Relaxed structures from a DFT study of the Zr vacancy on Si-terminated C49 ZrSi2(021)

They can include metastable forms and reference structures, such as a clean host or a free molecule. Learned potentials proposed many of the starting structures, and made any amorphous part.

A slab (Si108Zr53), relaxed in r2SCAN with the first 54 atoms held:
161
Lattice="16.5951 -8.288 0 0 16.5759 0 0 0 24" pbc="T T F"
Si 11.063 -4.517 6.5
Si 14.751 -4.517 6.5
Si 1.844 3.771 6.5
Si 5.532 3.771 6.5
Si 9.22 3.771 6.5
Si 12.907 3.771 6.5
Si 0 12.059 6.5
Si 3.688 12.059 6.5
Si 7.376 12.059 6.5
Si 1.844 0.32 6.841
Si 5.532 0.319 6.841
Si 9.22 0.319 6.841
Si 12.907 0.319 6.841
Si 0 8.607 6.841
Si 3.688 8.607 6.841
Si 7.376 8.607 6.841
Si 11.063 8.607 6.841
Si 14.751 8.607 6.841
Zr 5.532 -2.416 7.536
Zr 9.22 -2.416 7.536
Zr 12.907 -2.416 7.536
Zr 0 5.872 7.536
Zr 3.688 5.872 7.536
Zr 7.376 5.872 7.536
Zr 11.063 5.872 7.536
Zr 14.751 5.872 7.536
Zr 1.844 14.16 7.536
Zr 12.907 -6.051 7.787
Zr 0 2.237 7.787
Zr 3.688 2.237 7.787
Zr 7.376 2.237 7.787
Zr 11.063 2.237 7.787
Zr 14.751 2.237 7.787
Zr 1.844 10.525 7.787
Zr 5.532 10.525 7.787
Zr 9.22 10.525 7.787
Si 3.688 -0.498 8.482
Si 7.376 -0.498 8.482
Si 11.063 -0.498 8.482
Si 14.751 -0.498 8.482
Si 1.844 7.79 8.482
Si 5.532 7.79 8.482
Si 9.22 7.79 8.482
Si 12.907 7.79 8.482
Si 0 16.078 8.482
Si 11.063 -3.95 8.824
Si 14.751 -3.95 8.824
Si 1.844 4.338 8.824
Si 5.532 4.338 8.824
Si 9.219 4.338 8.824
Si 12.907 4.338 8.824
Si 0 12.626 8.824
Si 3.688 12.626 8.824
Si 7.376 12.626 8.824
Si 1.844 2.099 9.75
Si 14.748 -6.156 9.793
Si 5.535 2.132 9.793
Si 9.221 2.144 9.809
Si 12.913 2.145 9.813
Si 16.582 2.157 9.801
Si 3.701 10.444 9.801
Si 7.37 10.433 9.813
Si 11.062 10.432 9.808
Si 5.533 -1.327 10.143
Si 9.221 -1.323 10.143
Si 12.892 -1.311 10.135
Si 16.564 -1.315 10.129
Si 3.719 6.973 10.129
Si 7.391 6.977 10.135
Si 11.062 6.965 10.143
Si 14.75 6.961 10.142
Si 1.844 15.239 10.145
Zr 9.22 -4.05 10.816
Zr 12.901 -4.044 10.818
Zr -0.002 4.237 10.845
Zr 3.689 4.237 10.845
Zr 7.382 4.244 10.818
Zr 11.063 4.238 10.816
Zr 14.752 4.24 10.814
Zr 1.844 12.507 10.824
Zr 5.531 12.528 10.814
Zr -0.002 0.599 11.132
Zr 3.689 0.599 11.132
Zr 7.381 0.607 11.133
Zr 11.07 0.611 11.14
Zr 1.844 8.933 11.073
Zr 9.213 8.899 11.14
Zr 12.902 8.895 11.133
Zr 14.766 0.611 11.151
Zr 5.517 8.899 11.151
Si 1.843 6.315 11.676
Si 7.373 -2.122 11.772
Si 11.057 -2.114 11.774
Si 14.73 -2.092 11.758
Si 5.553 6.196 11.759
Si 9.226 6.174 11.774
Si 12.91 6.166 11.772
Si 0.002 14.447 11.78
Si 3.686 14.446 11.78
Si 14.721 -5.572 12.139
Si 1.844 2.586 12.079
Si 5.562 2.716 12.139
Si 9.223 2.748 12.161
Si 16.587 2.69 12.156
Si 12.913 2.763 12.169
Si 3.696 10.978 12.156
Si 11.06 11.036 12.16
Si 7.37 11.051 12.169
Si 5.537 0.564 13.125
Si 9.221 0.584 13.128
Si 12.914 0.596 13.134
Si 0.116 8.761 13.14
Si 3.572 8.761 13.14
Si 7.37 8.884 13.134
Si 11.062 8.872 13.128
Si 14.746 8.852 13.125
Si 1.844 0.521 13.151
Si 9.223 -2.973 13.5
Si 12.901 -2.977 13.513
Si 16.202 -3.027 13.511
Si 1.845 4.634 13.482
Si 4.083 5.26 13.513
Si 7.383 5.311 13.513
Si 11.061 5.315 13.5
Si 14.748 5.307 13.493
Si 1.844 13.597 13.51
Si 5.535 13.595 13.493
Zr 16.553 -5.76 14.116
Zr 3.73 2.527 14.116
Zr 1.844 10.819 14.128
Zr 12.893 -5.755 14.182
Zr 7.391 2.532 14.182
Zr 11.062 2.548 14.168
Zr 14.762 2.552 14.157
Zr 5.521 10.84 14.157
Zr 9.221 10.836 14.168
Zr 3.69 -1.012 14.378
Zr 7.375 -1.015 14.367
Zr 11.064 -0.997 14.367
Zr 14.743 -0.951 14.445
Zr 5.541 7.337 14.446
Zr 9.219 7.291 14.367
Zr 12.908 7.273 14.367
Zr 16.593 7.276 14.377
Si 11.047 -3.66 15.001
Si 9.236 4.628 15.001
Si 12.917 4.604 14.976
Si 16.581 4.596 14.973
Si 3.703 12.884 14.973
Si 7.367 12.892 14.976
Si 14.612 -3.669 15.155
Si 5.674 4.618 15.156
Si 5.527 0.801 15.437
Si 9.218 0.791 15.439
Si 12.917 0.821 15.448
Si 0.231 8.902 15.423
Si 3.457 8.902 15.423
Si 7.366 9.11 15.448
Si 11.065 9.079 15.44
Si 14.756 9.089 15.437
Si 1.844 0.884 15.452

A slab (Si108Zr53), relaxed in r2SCAN with the first 54 atoms held:
161
Lattice="16.5951 -8.288 0 0 16.5759 0 0 0 24" pbc="T T F"
Si 11.063 -4.517 6.5
Si 14.751 -4.517 6.5
Si 1.844 3.771 6.5
Si 5.532 3.771 6.5
Si 9.22 3.771 6.5
Si 12.907 3.771 6.5
Si 0 12.059 6.5
Si 3.688 12.059 6.5
Si 7.376 12.059 6.5
Si 1.844 0.32 6.841
Si 5.532 0.319 6.841
Si 9.22 0.319 6.841
Si 12.907 0.319 6.841
Si 0 8.607 6.841
Si 3.688 8.607 6.841
Si 7.376 8.607 6.841
Si 11.063 8.607 6.841
Si 14.751 8.607 6.841
Zr 5.532 -2.416 7.536
Zr 9.22 -2.416 7.536
Zr 12.907 -2.416 7.536
Zr 0 5.872 7.536
Zr 3.688 5.872 7.536
Zr 7.376 5.872 7.536
Zr 11.063 5.872 7.536
Zr 14.751 5.872 7.536
Zr 1.844 14.16 7.536
Zr 12.907 -6.051 7.787
Zr 0 2.237 7.787
Zr 3.688 2.237 7.787
Zr 7.376 2.237 7.787
Zr 11.063 2.237 7.787
Zr 14.751 2.237 7.787
Zr 1.844 10.525 7.787
Zr 5.532 10.525 7.787
Zr 9.22 10.525 7.787
Si 3.688 -0.498 8.482
Si 7.376 -0.498 8.482
Si 11.063 -0.498 8.482
Si 14.751 -0.498 8.482
Si 1.844 7.79 8.482
Si 5.532 7.79 8.482
Si 9.22 7.79 8.482
Si 12.907 7.79 8.482
Si 0 16.078 8.482
Si 11.063 -3.95 8.824
Si 14.751 -3.95 8.824
Si 1.844 4.338 8.824
Si 5.532 4.338 8.824
Si 9.219 4.338 8.824
Si 12.907 4.338 8.824
Si 0 12.626 8.824
Si 3.688 12.626 8.824
Si 7.376 12.626 8.824
Si 14.75 -6.148 9.806
Si 1.841 2.128 9.795
Si 12.907 2.139 9.81
Si 5.523 2.151 9.812
Si 0.001 10.433 9.81
Si 3.689 10.434 9.81
Si 7.373 10.428 9.808
Si 11.062 10.434 9.81
Si 9.23 2.184 9.861
Si 5.531 -1.321 10.146
Si 9.224 -1.32 10.147
Si 12.893 -1.314 10.141
Si 16.567 -1.306 10.12
Si 3.682 6.969 10.131
Si 7.388 6.985 10.12
Si 11.081 6.974 10.125
Si 14.763 6.97 10.139
Si 1.848 15.256 10.143
Zr 9.217 -4.051 10.815
Zr 12.908 -4.049 10.818
Zr 0.001 4.242 10.821
Zr 3.694 4.205 10.797
Zr 11.06 4.233 10.814
Zr 14.75 4.238 10.815
Zr 7.372 4.254 10.791
Zr 1.845 12.526 10.815
Zr 5.536 12.524 10.814
Zr 0.002 0.614 11.142
Zr 3.695 0.608 11.142
Zr 7.377 0.625 11.125
Zr 11.059 0.609 11.149
Zr 14.753 0.614 11.138
Zr 1.841 8.901 11.126
Zr 5.529 8.893 11.132
Zr 9.225 8.905 11.124
Zr 12.903 8.896 11.136
Si 7.381 -2.112 11.773
Si 11.05 -2.12 11.771
Si 14.742 -2.111 11.768
Si 1.836 6.172 11.765
Si 5.542 6.163 11.769
Si 9.208 6.18 11.765
Si 12.913 6.166 11.767
Si 0.007 14.459 11.772
Si 3.696 14.453 11.765
Si 1.85 2.732 12.15
Si 14.743 -5.548 12.159
Si 5.616 2.731 12.179
Si 12.902 2.744 12.161
Si 0.002 11.034 12.165
Si 3.692 11.03 12.162
Si 7.376 11.014 12.162
Si 11.057 11.036 12.169
Si 9.102 2.842 12.286
Si 1.859 0.589 13.136
Si 12.906 0.585 13.134
Si 7.369 8.83 13.127
Si 0.019 8.866 13.131
Si 3.695 8.857 13.136
Si 11.051 8.863 13.132
Si 14.744 8.865 13.127
Si 5.565 0.642 13.171
Si 9.166 0.676 13.155
Si 3.661 5.36 13.233
Si 7.478 5.343 13.354
Si 11.128 5.33 13.445
Si 9.211 -2.966 13.504
Si 12.894 -2.969 13.501
Si 16.558 -2.935 13.461
Si 14.77 5.315 13.489
Si 1.858 13.608 13.502
Si 5.535 13.611 13.488
Zr 12.896 -5.748 14.173
Zr 16.589 -5.747 14.175
Zr 3.679 2.548 14.175
Zr 11.063 2.537 14.181
Zr 14.756 2.54 14.181
Zr 1.85 10.83 14.166
Zr 5.543 10.827 14.177
Zr 9.207 10.816 14.177
Zr 3.705 -1.009 14.349
Zr 7.371 -0.992 14.393
Zr 11.053 -1.001 14.36
Zr 14.763 -1.002 14.37
Zr 5.486 7.227 14.359
Zr 9.208 7.236 14.381
Zr 1.879 7.265 14.369
Zr 12.911 7.284 14.377
Zr 0.006 15.577 14.367
Si 9.351 4.569 14.922
Si 7.363 -3.678 14.977
Si 11.049 -3.671 14.982
Si 14.762 -3.666 14.991
Si 1.734 4.51 14.992
Si 12.931 4.623 14.987
Si 0.011 12.914 14.989
Si 3.709 12.912 14.981
Si 1.889 0.802 15.445
Si 12.897 0.776 15.449
Si 7.34 9.028 15.442
Si 0.028 9.064 15.444
Si 3.704 9.115 15.448
Si 11.035 9.058 15.445
Si 14.748 9.08 15.441
Si 9.132 0.829 15.462
Si 5.565 0.906 15.48
Si 3.89 5.182 15.555

A slab (Si108Zr53), relaxed in r2SCAN with the first 54 atoms held:
161
Lattice="16.5951 -8.288 0 0 16.5759 0 0 0 24" pbc="T T F"
Si 11.063 -4.517 6.5
Si 14.751 -4.517 6.5
Si 1.844 3.771 6.5
Si 5.532 3.771 6.5
Si 9.22 3.771 6.5
Si 12.907 3.771 6.5
Si 0 12.059 6.5
Si 3.688 12.059 6.5
Si 7.376 12.059 6.5
Si 1.844 0.32 6.841
Si 5.532 0.319 6.841
Si 9.22 0.319 6.841
Si 12.907 0.319 6.841
Si 0 8.607 6.841
Si 3.688 8.607 6.841
Si 7.376 8.607 6.841
Si 11.063 8.607 6.841
Si 14.751 8.607 6.841
Zr 5.532 -2.416 7.536
Zr 9.22 -2.416 7.536
Zr 12.907 -2.416 7.536
Zr 0 5.872 7.536
Zr 3.688 5.872 7.536
Zr 7.376 5.872 7.536
Zr 11.063 5.872 7.536
Zr 14.751 5.872 7.536
Zr 1.844 14.16 7.536
Zr 12.907 -6.051 7.787
Zr 0 2.237 7.787
Zr 3.688 2.237 7.787
Zr 7.376 2.237 7.787
Zr 11.063 2.237 7.787
Zr 14.751 2.237 7.787
Zr 1.844 10.525 7.787
Zr 5.532 10.525 7.787
Zr 9.22 10.525 7.787
Si 3.688 -0.498 8.482
Si 7.376 -0.498 8.482
Si 11.063 -0.498 8.482
Si 14.751 -0.498 8.482
Si 1.844 7.79 8.482
Si 5.532 7.79 8.482
Si 9.22 7.79 8.482
Si 12.907 7.79 8.482
Si 0 16.078 8.482
Si 11.063 -3.95 8.824
Si 14.751 -3.95 8.824
Si 1.844 4.338 8.824
Si 5.532 4.338 8.824
Si 9.219 4.338 8.824
Si 12.907 4.338 8.824
Si 0 12.626 8.824
Si 3.688 12.626 8.824
Si 7.376 12.626 8.824
Si 14.753 -6.153 9.803
Si 9.222 2.133 9.797
Si 12.91 2.147 9.811
Si 1.836 2.162 9.831
Si 5.543 2.159 9.822
Si 16.592 2.151 9.809
Si 3.69 10.431 9.804
Si 7.375 10.431 9.812
Si 11.058 10.431 9.81
Si 5.535 -1.322 10.146
Si 9.221 -1.322 10.141
Si 12.908 -1.323 10.143
Si 16.572 -1.312 10.127
Si 3.685 6.98 10.135
Si 7.393 6.967 10.129
Si 11.067 6.97 10.138
Si 14.754 6.973 10.142
Si 1.843 15.258 10.146
Zr 9.217 -4.051 10.813
Zr 12.91 -4.053 10.818
Zr 0.01 4.23 10.832
Zr 3.695 4.239 10.77
Zr 7.368 4.223 10.821
Zr 11.064 4.24 10.815
Zr 14.749 4.245 10.812
Zr 1.847 12.531 10.814
Zr 5.529 12.525 10.814
Zr 0.006 0.609 11.146
Zr 3.693 0.624 11.126
Zr 7.372 0.608 11.14
Zr 11.068 0.609 11.132
Zr 14.751 0.615 11.135
Zr 1.831 8.915 11.116
Zr 5.534 8.894 11.133
Zr 9.213 8.895 11.136
Zr 12.901 8.898 11.134
Si 7.369 -2.123 11.76
Si 11.064 -2.122 11.772
Si 14.76 -2.119 11.78
Si 1.843 6.19 11.763
Si 5.542 6.161 11.766
Si 9.195 6.157 11.794
Si 12.901 6.168 11.772
Si 0.01 14.457 11.765
Si 3.688 14.467 11.776
Si 14.749 -5.562 12.15
Si 9.225 2.728 12.146
Si 5.451 2.746 12.192
Si 1.949 2.778 12.227
Si 12.911 2.757 12.166
Si 16.593 2.753 12.163
Si 3.687 11.027 12.155
Si 7.372 11.03 12.167
Si 11.056 11.038 12.166
Si 9.224 0.57 13.118
Si 12.909 0.593 13.13
Si 0.016 8.874 13.127
Si 3.682 8.86 13.119
Si 7.353 8.858 13.138
Si 11.055 8.875 13.13
Si 14.743 8.855 13.123
Si 1.89 0.637 13.15
Si 5.509 0.652 13.173
Si 3.653 5.327 13.239
Si 7.425 5.343 13.439
Si 9.212 -2.979 13.496
Si 12.911 -2.979 13.501
Si 16.582 -2.96 13.517
Si 11.069 5.309 13.502
Si 14.765 5.324 13.487
Si 1.855 13.624 13.499
Si 5.528 13.618 13.49
Zr 12.906 -5.751 14.168
Zr 16.579 -5.764 14.159
Zr 7.429 2.528 14.155
Zr 11.06 2.536 14.169
Zr 14.755 2.549 14.181
Zr 1.846 10.845 14.167
Zr 5.526 10.832 14.176
Zr 9.205 10.823 14.182
Zr 7.368 -1.015 14.336
Zr 1.858 7.279 14.339
Zr 3.703 -0.975 14.406
Zr 11.065 -1.013 14.364
Zr 14.756 -1.001 14.375
Zr 5.467 7.231 14.36
Zr 9.213 7.281 14.386
Zr 12.897 7.277 14.37
Zr 0.005 15.579 14.355
Si 1.954 4.317 14.816
Si 7.364 -3.668 14.978
Si 11.053 -3.678 14.979
Si 14.757 -3.674 14.995
Si 9.201 4.618 14.984
Si 12.925 4.619 14.985
Si 0.009 12.916 14.975
Si 3.694 12.916 14.979
Si 9.19 0.78 15.426
Si 12.907 0.788 15.443
Si 0.025 9.067 15.439
Si 3.685 9.126 15.428
Si 11.056 9.072 15.444
Si 14.756 9.066 15.436
Si 1.903 0.837 15.455
Si 5.541 0.897 15.487
Si 7.33 9.041 15.45
Si 3.778 5.393 15.592

A slab (Si108Zr53), relaxed in r2SCAN with the first 54 atoms held:
161
Lattice="16.5951 -8.288 0 0 16.5759 0 0 0 24" pbc="T T F"
Si 11.063 -4.517 6.5
Si 14.751 -4.517 6.5
Si 1.844 3.771 6.5
Si 5.532 3.771 6.5
Si 9.22 3.771 6.5
Si 12.907 3.771 6.5
Si 0 12.059 6.5
Si 3.688 12.059 6.5
Si 7.376 12.059 6.5
Si 1.844 0.32 6.841
Si 5.532 0.319 6.841
Si 9.22 0.319 6.841
Si 12.907 0.319 6.841
Si 0 8.607 6.841
Si 3.688 8.607 6.841
Si 7.376 8.607 6.841
Si 11.063 8.607 6.841
Si 14.751 8.607 6.841
Zr 5.532 -2.416 7.536
Zr 9.22 -2.416 7.536
Zr 12.907 -2.416 7.536
Zr 0 5.872 7.536
Zr 3.688 5.872 7.536
Zr 7.376 5.872 7.536
Zr 11.063 5.872 7.536
Zr 14.751 5.872 7.536
Zr 1.844 14.16 7.536
Zr 12.907 -6.051 7.787
Zr 0 2.237 7.787
Zr 3.688 2.237 7.787
Zr 7.376 2.237 7.787
Zr 11.063 2.237 7.787
Zr 14.751 2.237 7.787
Zr 1.844 10.525 7.787
Zr 5.532 10.525 7.787
Zr 9.22 10.525 7.787
Si 3.688 -0.498 8.482
Si 7.376 -0.498 8.482
Si 11.063 -0.498 8.482
Si 14.751 -0.498 8.482
Si 1.844 7.79 8.482
Si 5.532 7.79 8.482
Si 9.22 7.79 8.482
Si 12.907 7.79 8.482
Si 0 16.078 8.482
Si 11.063 -3.95 8.824
Si 14.751 -3.95 8.824
Si 1.844 4.338 8.824
Si 5.532 4.338 8.824
Si 9.219 4.338 8.824
Si 12.907 4.338 8.824
Si 0 12.626 8.824
Si 3.688 12.626 8.824
Si 7.376 12.626 8.824
Si 14.752 -6.15 9.808
Si 9.219 2.138 9.808
Si 12.909 2.144 9.812
Si 0 10.431 9.81
Si 3.688 10.428 9.806
Si 7.376 10.431 9.81
Si 11.062 10.432 9.812
Si 1.834 2.181 9.854
Si 5.541 2.181 9.854
Si 5.534 -1.32 10.145
Si 9.213 -1.316 10.142
Si 12.9 -1.319 10.139
Si 16.589 -1.324 10.137
Si 3.688 6.978 10.137
Si 7.382 6.964 10.137
Si 11.071 6.968 10.139
Si 14.758 6.971 10.142
Si 1.842 15.256 10.145
Zr 12.91 -4.052 10.817
Zr 9.218 -4.049 10.815
Zr 0.006 4.228 10.812
Zr 7.37 4.228 10.812
Zr 11.061 4.236 10.817
Zr 14.752 4.239 10.815
Zr 3.688 4.257 10.774
Zr 1.847 12.524 10.812
Zr 5.529 12.524 10.812
Zr 0.006 0.608 11.144
Zr 3.688 0.627 11.121
Zr 7.37 0.609 11.144
Zr 11.063 0.612 11.138
Zr 14.752 0.609 11.136
Zr 1.841 8.898 11.13
Zr 5.534 8.898 11.13
Zr 9.219 8.897 11.136
Zr 12.908 8.9 11.138
Si 7.362 -2.12 11.765
Si 11.06 -2.117 11.769
Si 14.75 -2.118 11.763
Si 1.854 6.17 11.754
Si 5.522 6.17 11.754
Si 9.221 6.17 11.763
Si 12.911 6.171 11.769
Si 0.013 14.455 11.765
Si 3.688 14.465 11.764
Si 14.763 -5.547 12.159
Si 9.208 2.741 12.159
Si 12.909 2.756 12.168
Si 0.003 11.035 12.165
Si 3.688 11.023 12.16
Si 7.373 11.035 12.165
Si 11.062 11.044 12.168
Si 1.962 2.823 12.264
Si 5.414 2.823 12.264
Si 9.211 0.583 13.132
Si 12.909 0.595 13.132
Si 1.89 0.661 13.149
Si 5.486 0.661 13.148
Si 0.01 8.866 13.131
Si 3.688 8.851 13.123
Si 7.365 8.866 13.131
Si 11.062 8.883 13.132
Si 14.759 8.871 13.132
Si 3.688 5.227 13.437
Si 9.205 -2.966 13.492
Si 12.899 -2.974 13.494
Si 16.552 -2.964 13.451
Si 7.419 5.324 13.451
Si 11.072 5.314 13.494
Si 14.766 5.322 13.492
Si 1.848 13.606 13.492
Si 5.527 13.606 13.492
Zr 12.914 -5.747 14.174
Zr 0.014 2.541 14.177
Zr 7.362 2.541 14.177
Zr 11.057 2.541 14.174
Zr 14.761 2.54 14.174
Zr 1.85 10.819 14.173
Zr 5.526 10.819 14.173
Zr 9.21 10.828 14.174
Zr 3.688 -0.999 14.383
Zr 7.361 -1.003 14.358
Zr 11.065 -1.006 14.37
Zr 14.75 -1.004 14.373
Zr 1.864 7.236 14.364
Zr 5.512 7.236 14.364
Zr 9.221 7.284 14.373
Zr 12.905 7.282 14.37
Zr 0.015 15.572 14.358
Si 1.743 4.574 14.917
Si 5.634 4.574 14.918
Si 7.362 -3.67 14.979
Si 11.053 -3.664 14.984
Si 14.742 -3.665 14.985
Si 9.229 4.623 14.985
Si 12.918 4.624 14.984
Si 0.014 12.906 14.979
Si 3.688 12.894 14.977
Si 9.198 0.778 15.445
Si 12.911 0.79 15.444
Si 0.024 9.058 15.444
Si 3.688 9.063 15.44
Si 7.352 9.058 15.444
Si 11.06 9.078 15.444
Si 14.773 9.066 15.445
Si 1.935 0.843 15.456
Si 5.439 0.844 15.455

A slab (Si108Zr53), relaxed in r2SCAN with the first 54 atoms held:
161
Lattice="16.5951 -8.288 0 0 16.5759 0 0 0 24" pbc="T T F"
Si 11.063 -4.517 6.5
Si 14.751 -4.517 6.5
Si 1.844 3.771 6.5
Si 5.532 3.771 6.5
Si 9.22 3.771 6.5
Si 12.907 3.771 6.5
Si 0 12.059 6.5
Si 3.688 12.059 6.5
Si 7.376 12.059 6.5
Si 1.844 0.32 6.841
Si 5.532 0.319 6.841
Si 9.22 0.319 6.841
Si 12.907 0.319 6.841
Si 0 8.607 6.841
Si 3.688 8.607 6.841
Si 7.376 8.607 6.841
Si 11.063 8.607 6.841
Si 14.751 8.607 6.841
Zr 5.532 -2.416 7.536
Zr 9.22 -2.416 7.536
Zr 12.907 -2.416 7.536
Zr 0 5.872 7.536
Zr 3.688 5.872 7.536
Zr 7.376 5.872 7.536
Zr 11.063 5.872 7.536
Zr 14.751 5.872 7.536
Zr 1.844 14.16 7.536
Zr 12.907 -6.051 7.787
Zr 0 2.237 7.787
Zr 3.688 2.237 7.787
Zr 7.376 2.237 7.787
Zr 11.063 2.237 7.787
Zr 14.751 2.237 7.787
Zr 1.844 10.525 7.787
Zr 5.532 10.525 7.787
Zr 9.22 10.525 7.787
Si 3.688 -0.498 8.482
Si 7.376 -0.498 8.482
Si 11.063 -0.498 8.482
Si 14.751 -0.498 8.482
Si 1.844 7.79 8.482
Si 5.532 7.79 8.482
Si 9.22 7.79 8.482
Si 12.907 7.79 8.482
Si 0 16.078 8.482
Si 11.063 -3.95 8.824
Si 14.751 -3.95 8.824
Si 1.844 4.338 8.824
Si 5.532 4.338 8.824
Si 9.219 4.338 8.824
Si 12.907 4.338 8.824
Si 0 12.626 8.824
Si 3.688 12.626 8.824
Si 7.376 12.626 8.824
Si 5.531 2.068 9.705
Si 14.752 -6.149 9.804
Si 12.909 2.142 9.809
Si 16.592 2.147 9.81
Si 1.838 2.151 9.829
Si 9.228 2.164 9.834
Si 3.686 10.432 9.806
Si 7.378 10.434 9.813
Si 11.063 10.432 9.809
Si 9.227 -1.324 10.142
Si 12.903 -1.315 10.144
Si 16.565 -1.31 10.123
Si 3.684 6.98 10.135
Si 7.398 6.982 10.13
Si 11.072 6.968 10.131
Si 14.762 6.973 10.135
Si 1.848 15.262 10.142
Si 5.525 -1.329 10.153
Zr 9.223 -4.052 10.81
Zr 12.91 -4.045 10.822
Zr 0.011 4.232 10.836
Zr 3.722 4.22 10.811
Zr 7.353 4.242 10.832
Zr 11.054 4.23 10.815
Zr 14.746 4.237 10.812
Zr 1.844 12.531 10.815
Zr 5.527 12.52 10.812
Zr -0.002 0.61 11.143
Zr 7.378 0.594 11.109
Zr 11.066 0.611 11.14
Zr 14.751 0.613 11.142
Zr 1.835 8.909 11.123
Zr 5.535 8.911 11.136
Zr 9.222 8.899 11.138
Zr 12.903 8.898 11.13
Zr 3.688 0.606 11.161
Si 1.818 6.193 11.746
Si 7.365 -2.13 11.754
Si 11.056 -2.119 11.781
Si 14.754 -2.111 11.786
Si 5.564 6.198 11.759
Si 9.206 6.175 11.784
Si 12.912 6.172 11.765
Si 0.005 14.456 11.766
Si 3.689 14.461 11.787
Si 5.559 2.541 11.967
Si 14.743 -5.554 12.15
Si 12.9 2.745 12.162
Si 1.93 2.752 12.218
Si 9.132 2.753 12.214
Si 16.592 2.752 12.166
Si 3.682 11.04 12.156
Si 7.378 11.039 12.168
Si 11.064 11.046 12.165
Si 9.188 0.627 13.12
Si 12.897 0.581 13.135
Si 0.018 8.874 13.136
Si 3.676 8.879 13.131
Si 7.372 8.864 13.138
Si 11.073 8.887 13.134
Si 14.737 8.867 13.127
Si 1.861 0.628 13.16
Si 3.645 5.464 13.228
Si 5.586 0.734 13.378
Si 11.117 5.337 13.428
Si 9.233 -2.977 13.492
Si 12.9 -2.955 13.511
Si 16.576 -2.947 13.517
Si 14.762 5.316 13.478
Si 7.467 5.396 13.511
Si 1.848 13.629 13.499
Si 5.529 13.627 13.491
Zr 16.569 -5.758 14.153
Zr 12.911 -5.729 14.173
Zr 14.75 2.542 14.179
Zr 11.051 2.557 14.172
Zr 1.841 10.845 14.173
Zr 5.532 10.842 14.166
Zr 9.22 10.825 14.175
Zr 7.411 -1.039 14.321
Zr 5.567 3.678 14.274
Zr 3.665 -0.977 14.378
Zr 11.008 -0.979 14.38
Zr 14.757 -0.99 14.386
Zr 1.886 7.259 14.362
Zr 5.482 7.294 14.368
Zr 9.239 7.292 14.392
Zr 12.903 7.281 14.371
Zr 16.578 7.283 14.354
Si 1.966 4.291 14.781
Si 11.056 -3.653 14.991
Si 14.753 -3.659 15.003
Si 12.919 4.619 14.977
Si 16.592 4.626 14.979
Si 9.442 4.655 15.029
Si 3.7 12.935 14.978
Si 7.369 12.891 14.963
Si 12.875 0.79 15.445
Si 9.008 0.913 15.436
Si 0.03 9.068 15.448
Si 14.745 9.069 15.441
Si 3.687 9.157 15.443
Si 1.842 0.814 15.455
Si 6.514 1.346 15.49
Si 7.352 9.073 15.451
Si 11.076 9.092 15.451
Si 3.806 5.378 15.623
